Relaxed structures from a DFT study of the aqueous equilibrium [Au(NH3)(H2O)]⁺ + NH3 ⇌ [Au(NH3)2]⁺ + H2O

They can include metastable forms and fragments. Learned potentials proposed many of the starting structures.

A dissolved species (1 Au, 6 H and 2 N atoms, charge +1, singlet), relaxed in B3LYP-D4 in a continuum of water:
9
pbc="F F F"
Au 0 -0.001 -0.001
N -1.67 0.823 -0.891
H -2.528 0.593 -0.378
H -1.794 0.485 -1.852
H -1.611 1.846 -0.937
N 1.67 -0.823 0.891
H 2.314 -0.1 1.229
H 1.422 -1.407 1.697
H 2.197 -1.416 0.24

A dissolved species with 12 outer waters (1 Au, 30 H, 2 N and 12 O atoms, charge +1, singlet), relaxed in B3LYP-D4 in a continuum of water:
45
pbc="F F F"
Au -0.389 -1.497 -1.432
N -1.988 -0.371 -2.082
H -2.821 -0.562 -1.503
H -2.231 -0.573 -3.055
H -1.752 0.63 -2.018
N 1.22 -2.577 -0.734
H 2.085 -2.027 -0.854
H 1.111 -2.759 0.276
H 1.336 -3.474 -1.213
O -2.775 -1.736 2.053
H -2.305 -2.583 2.011
H -2.072 -1.049 1.957
O -4.178 -1.149 -0.217
H -4.869 -1.808 -0.381
H -3.711 -1.442 0.608
O -0.897 0.233 1.555
H -1.462 0.991 1.225
H -0.571 -0.191 0.74
O 0.929 -2.469 2.255
H 1.691 -1.839 2.191
H 0.148 -1.898 2.315
O 1.441 1.582 1.951
H 0.554 1.14 1.943
H 1.365 2.337 2.554
O 5.943 -0.154 -1.672
H 6.015 0.247 -2.553
H 6.441 0.444 -1.093
O -2.274 2.32 0.613
H -3.198 2.062 0.377
H -1.798 2.411 -0.245
O 3.031 -0.715 1.95
H 3.219 -0.721 0.981
H 2.567 0.14 2.083
O -0.768 2.331 -1.708
H 0.162 2.17 -1.414
H -0.733 3.122 -2.266
O -4.844 1.486 0.047
H -4.685 0.517 -0.076
H -5.173 1.799 -0.809
O 1.785 1.818 -0.762
H 2.351 2.575 -0.982
H 1.695 1.842 0.224
O 3.33 -0.543 -0.81
H 4.242 -0.362 -1.132
H 2.833 0.3 -0.901
